Relaxed surfaces of Mg9Ag6Sb8 (F-43m)

Miller indices refer to the conventional cell with roughly a = 13.3 Å. A slab's termination, or an adsorbate's site, needn't be the most stable one. Unless it was free, the lattice is the bulk crystal's, which may come from another functional.

A (111) slab (12 Ag, 18 Mg and 16 Sb atoms), relaxed in r2SCAN with the first 23 atoms held:
46
Lattice="9.4155 0 0 -4.7077 8.1541 0 0 0 27.876" pbc="T T F"
Mg 2.254 1.301 10.962
Mg 7.162 1.301 10.962
Mg 0 5.436 11.044
Mg 4.708 5.552 10.962
Sb 0 0 12
Sb 4.708 0.033 12.017
Sb 2.383 4.06 12.017
Sb 7.033 4.06 12.017
Ag 0 2.686 12.988
Mg 4.708 2.718 12.966
Ag -2.381 6.811 12.988
Ag 2.381 6.811 12.988
Mg 0 0 14.888
Mg -2.254 4.135 14.97
Mg 2.254 4.135 14.97
Mg 0 8.038 14.97
Sb 4.708 2.718 15.813
Sb 0 2.722 15.85
Sb -2.35 6.793 15.85
Sb 2.35 6.793 15.85
Ag 2.326 1.343 16.787
Ag 7.089 1.343 16.787
Ag 4.708 5.468 16.787
Mg 4.708 2.718 7.484
Sb 2.389 1.379 7.943
Sb 7.026 1.379 7.943
Sb 4.708 5.395 7.943
Mg 0 2.656 8.127
Sb 0 5.436 8.107
Mg -2.407 6.826 8.127
Mg 2.407 6.826 8.127
Ag 4.708 0.131 9.247
Ag 2.467 4.012 9.247
Ag 6.949 4.012 9.247
Mg 4.708 2.718 18.719
Mg 0 3.009 18.651
Mg -2.102 6.65 18.651
Mg 2.102 6.65 18.651
Sb 2.317 1.338 19.682
Sb 7.098 1.338 19.682
Sb 4.708 5.478 19.682
Ag -2.33 4.091 19.892
Ag 2.33 4.091 19.892
Ag 0 8.126 19.892
Mg 0 0 20.252
Sb 0 5.436 20.41

A (110) slab (18 Ag, 27 Mg and 24 Sb atoms), relaxed in r2SCAN with the first 35 atoms held:
69
Lattice="9.4155 0 0 0 13.3155 0 0 0 28.581" pbc="T T F"
Mg 2.454 6.658 11.836
Mg 6.961 6.658 11.836
Sb 4.708 4.996 11.933
Ag 2.326 9.987 11.909
Ag 7.089 9.987 11.909
Sb 0 11.654 11.94
Sb 4.708 11.671 11.908
Mg 2.254 0 12.037
Mg 7.162 0 12.037
Ag 2.381 3.329 11.964
Ag 7.034 3.329 11.964
Sb 0 5.014 11.965
Ag 4.708 0.039 14.29
Sb 2.35 1.662 14.29
Sb 7.065 1.662 14.29
Mg 0 3.187 14.29
Mg 4.708 3.329 14.29
Ag 4.708 6.619 14.29
Mg 0 6.658 14.29
Sb 2.325 8.302 14.29
Sb 7.09 8.302 14.29
Mg 4.708 9.987 14.29
Mg 0 10.128 14.29
Mg 2.254 0 16.544
Mg 7.162 0 16.544
Ag 2.381 3.329 16.617
Ag 7.034 3.329 16.617
Sb 0 5.014 16.615
Sb 4.708 4.996 16.648
Sb 0 11.654 16.641
Mg 2.454 6.658 16.745
Mg 6.961 6.658 16.745
Ag 2.326 9.987 16.672
Ag 7.089 9.987 16.672
Sb 4.708 11.671 16.673
Sb 4.708 4.739 6.707
Sb 0 5 7.022
Ag 2.342 3.53 7.652
Ag 7.074 3.53 7.652
Mg 2.566 6.234 7.75
Mg 6.85 6.234 7.75
Mg 4.708 3.623 9.418
Mg 0 3.402 9.46
Ag 0 6.443 9.474
Sb 2.301 8.379 9.455
Sb 7.114 8.379 9.455
Sb 2.411 1.603 9.596
Sb 7.005 1.603 9.596
Mg 4.708 0.159 9.754
Mg 0 9.768 9.891
Ag 0 0.459 10.131
Mg 4.708 9.37 10.189
Mg 4.708 9.37 18.392
Ag 0 0.459 18.45
Mg 0 9.768 18.69
Mg 4.708 0.159 18.827
Sb 2.411 1.603 18.985
Sb 7.005 1.603 18.985
Mg 0 3.402 19.121
Ag 0 6.443 19.107
Sb 2.301 8.379 19.126
Sb 7.114 8.379 19.126
Mg 4.708 3.623 19.163
Mg 2.566 6.234 20.831
Mg 6.85 6.234 20.831
Ag 2.342 3.53 20.929
Ag 7.074 3.53 20.929
Sb 0 5 21.559
Sb 4.708 4.739 21.874

A (111) slab (12 Ag, 18 Mg and 16 Sb atoms), relaxed in r2SCAN with the first 23 atoms held:
46
Lattice="9.4155 0 0 -4.7077 8.1541 0 0 0 27.9129" pbc="T T F"
Mg 4.708 2.718 11.126
Mg 0 2.602 11.208
Mg -2.454 6.853 11.208
Mg 2.454 6.853 11.208
Sb 2.35 1.357 12.088
Sb 7.065 1.357 12.088
Sb 0 5.436 12.051
Sb 4.708 5.44 12.088
Ag 4.708 0.032 13.025
Ag 2.381 4.061 13.025
Ag 7.034 4.061 13.025
Mg 2.254 1.301 14.888
Mg 7.162 1.301 14.888
Mg 4.708 5.552 14.888
Mg 0 5.436 14.97
Sb 0 0 15.926
Sb 4.708 0.033 15.942
Sb 2.383 4.06 15.942
Sb 7.033 4.06 15.942
Ag 0 2.686 16.914
Mg 4.708 2.718 16.892
Ag -2.381 6.811 16.914
Ag 2.381 6.811 16.914
Mg 4.708 0.018 7.531
Mg 2.37 4.068 7.531
Mg 7.046 4.068 7.531
Sb 4.708 2.718 7.851
Sb 0 2.771 8.142
Sb -2.308 6.769 8.142
Sb 2.308 6.769 8.142
Mg 0 0 8.485
Ag 2.516 1.452 9.32
Ag 6.9 1.452 9.32
Ag 4.708 5.249 9.32
Mg 0 5.436 9.297
Mg 0 0 18.795
Mg -2.171 4.183 18.839
Mg 2.171 4.183 18.839
Mg 0 7.943 18.839
Ag 2.336 1.349 19.714
Ag 7.079 1.349 19.714
Ag 4.708 5.457 19.714
Sb 4.708 2.718 19.751
Sb 0 2.764 19.918
Sb -2.314 6.772 19.918
Sb 2.314 6.772 19.918

A (331) slab (24 Ag, 36 Mg and 32 Sb atoms), relaxed in r2SCAN with the first 38 atoms held:
92
Lattice="9.4155 0 0 4.7077 20.5206 0 0 0 25.962" pbc="T T F"
Sb 4.708 6.482 10.73
Sb 7.065 16.738 10.735
Sb 11.766 16.738 10.735
Sb 9.415 6.507 10.758
Ag 2.381 4.866 11.143
Ag 7.034 4.866 11.143
Ag 4.708 15.158 11.107
Mg 9.415 12.018 11.847
Mg 4.708 11.88 11.88
Mg 2.254 1.643 11.977
Mg 7.162 1.643 11.977
Sb 4.708 0.013 12.229
Sb 0 0.003 12.265
Sb 7.09 10.24 12.266
Sb 11.741 10.24 12.266
Mg 9.415 8.64 12.643
Ag 7.034 18.894 12.617
Ag 11.797 18.894 12.617
Ag 4.708 8.602 12.652
Mg 7.162 15.637 13.31
Mg 11.669 15.637 13.31
Mg 9.415 5.262 13.44
Mg 4.708 5.4 13.407
Sb 2.35 3.778 13.79
Sb 7.065 3.778 13.79
Sb 9.415 14.042 13.785
Sb 4.708 14.067 13.812
Ag 4.708 2.198 14.162
Ag 7.089 12.427 14.198
Ag 11.742 12.427 14.198
Mg 9.415 19.441 14.935
Mg 4.708 19.579 14.902
Mg 2.454 9.203 15.032
Mg 6.961 9.203 15.032
Sb 4.708 7.564 15.319
Sb 9.415 7.573 15.284
Sb 7.033 17.801 15.321
Sb 11.798 17.801 15.321
Sb 4.708 19.286 7.243
Sb 2.304 9.051 7.303
Sb 7.111 9.051 7.303
Mg 2.249 0.393 7.507
Mg 7.167 0.393 7.507
Mg 9.415 10.638 7.491
Sb 9.415 19.49 7.539
Mg 4.708 10.21 8.001
Ag 9.415 7.945 8.421
Ag 7.013 18.271 8.473
Ag 11.818 18.271 8.473
Sb 2.395 2.66 9.123
Sb 7.02 2.66 9.123
Sb 9.415 12.909 9.084
Mg 4.708 4.266 9.154
Sb 4.708 12.857 9.161
Ag 9.415 0.593 9.481
Ag 7.146 10.977 9.462
Ag 11.685 10.977 9.462
Mg 7.093 14.228 9.53
Mg 11.738 14.228 9.53
Mg 4.708 0.969 9.587
Mg 9.415 3.999 9.563
Mg 2.464 8.13 10.014
Mg 6.952 8.13 10.014
Mg 4.708 18.324 10.33
Mg 9.415 18.271 10.301
Ag 2.417 5.83 15.813
Ag 6.998 5.83 15.813
Mg 4.708 16.153 15.75
Ag 9.415 15.915 15.987
Mg 2.128 2.672 16.408
Mg 7.288 2.672 16.408
Ag 9.415 10.109 16.492
Mg 4.708 12.841 16.479
Mg 9.415 12.929 16.488
Ag 7.033 20.322 16.484
Ag 11.798 20.322 16.484
Sb 4.708 1.098 16.856
Sb 6.971 11.24 16.952
Sb 11.86 11.24 16.952
Sb 9.415 0.754 17.473
Mg 9.415 6.056 17.604
Mg 4.708 6.289 17.717
Mg 7.154 16.529 17.855
Mg 11.677 16.529 17.855
Ag 7.138 13.721 18.041
Ag 11.693 13.721 18.041
Ag 9.415 3.34 18.229
Sb 4.708 15.204 18.425
Mg 4.708 3.262 18.5
Sb 2.396 4.843 18.562
Sb 7.019 4.843 18.562
Sb 9.415 15.198 18.789

A (210) slab (24 Ag, 36 Mg and 32 Sb atoms), relaxed in r2SCAN with the first 35 atoms held:
92
Lattice="13.3155 0 0 -6.6578 14.8872 0 0 0 27.0276" pbc="T T F"
Sb -1.644 12.682 11.648
Sb 1.644 5.22 11.684
Sb 8.32 5.212 11.661
Sb 4.996 12.658 11.656
Mg 0 2.851 12.338
Ag 3.329 2.96 12.436
Ag 9.987 2.995 12.367
Mg -3.329 10.421 12.401
Ag 0.039 10.421 12.401
Mg 3.329 10.421 12.401
Ag 6.619 10.421 12.401
Mg 6.658 3.104 12.465
Sb 1.662 0.743 13.142
Sb 8.302 0.735 13.118
Sb 4.996 8.184 13.147
Sb -1.644 8.161 13.155
Mg 6.658 13.462 13.763
Mg 0 5.955 13.89
Mg 3.471 5.955 13.89
Mg 9.845 5.955 13.89
Ag -3.329 13.433 13.908
Ag 3.329 13.364 13.873
Mg 0 13.335 14.017
Sb -1.644 3.749 14.625
Sb 4.996 3.725 14.633
Sb 1.662 11.167 14.638
Sb 8.302 11.175 14.662
Mg 6.658 8.805 15.315
Ag 3.329 8.95 15.344
Ag 0.039 1.489 15.379
Mg 3.329 1.489 15.379
Ag 6.619 1.489 15.379
Mg 9.987 1.489 15.379
Ag -3.329 8.915 15.414
Mg 0 9.059 15.442
Sb 5.05 11.095 6.971
Mg 6.576 9.067 8.034
Sb -1.679 6.633 8.378
Mg 3.518 9.293 8.352
Sb 5.045 6.739 8.544
Sb -4.951 14.236 8.512
Sb 1.613 14.46 8.532
Ag 3.697 12.622 8.856
Mg 6.676 12.076 9.067
Mg -1.956 9.281 9.33
Ag 6.578 4.543 9.634
Mg 10.146 4.632 9.568
Ag 8.592 2.154 9.814
Ag -0.332 4.606 9.791
Mg 3.681 4.684 9.842
Ag -3.781 12.139 9.841
Mg 0.661 12.223 9.845
Sb 11.609 2.195 10.011
Sb 1.265 9.551 9.995
Sb 8.472 9.575 10.101
Sb 5.013 2.281 10.179
Mg -6.613 14.881 10.611
Mg 3.235 0.064 10.706
Mg -0.131 7.24 10.732
Mg 6.653 0.117 10.826
Ag -3.18 7.271 10.831
Ag 3.39 7.559 10.811
Mg 3.298 14.787 10.846
Mg 6.607 7.385 10.92
Sb 1.725 6.72 16.094
Sb 5.057 13.985 16.055
Sb 8.118 6.651 16.189
Sb -1.616 14.081 16.162
Mg 7.212 4.088 16.338
Ag 3.012 4.312 16.493
Mg 4.74 6.789 16.681
Mg -3.415 11.924 16.901
Mg 6.631 11.72 17.027
Mg -0.067 4.308 17.231
Mg 3.281 11.62 17.203
Mg 0.024 11.813 17.185
Ag 10.441 3.932 17.425
Sb 8.39 2.111 17.744
Sb -1.703 9.567 17.689
Sb 1.779 2.221 17.751
Ag 7.931 9.111 17.801
Sb 5.088 9.387 17.767
Ag 2.978 14.437 17.771
Ag -3.707 14.579 17.906
Ag -0.287 7.11 17.96
Mg -6.496 14.877 18.027
Mg 10.21 6.93 18.093
Mg 0.256 14.724 18.256
Ag -3.559 10.6 19.324
Sb 1.632 12.549 19.293
Sb -5.21 12.679 19.264
Sb -1.533 5.172 19.468
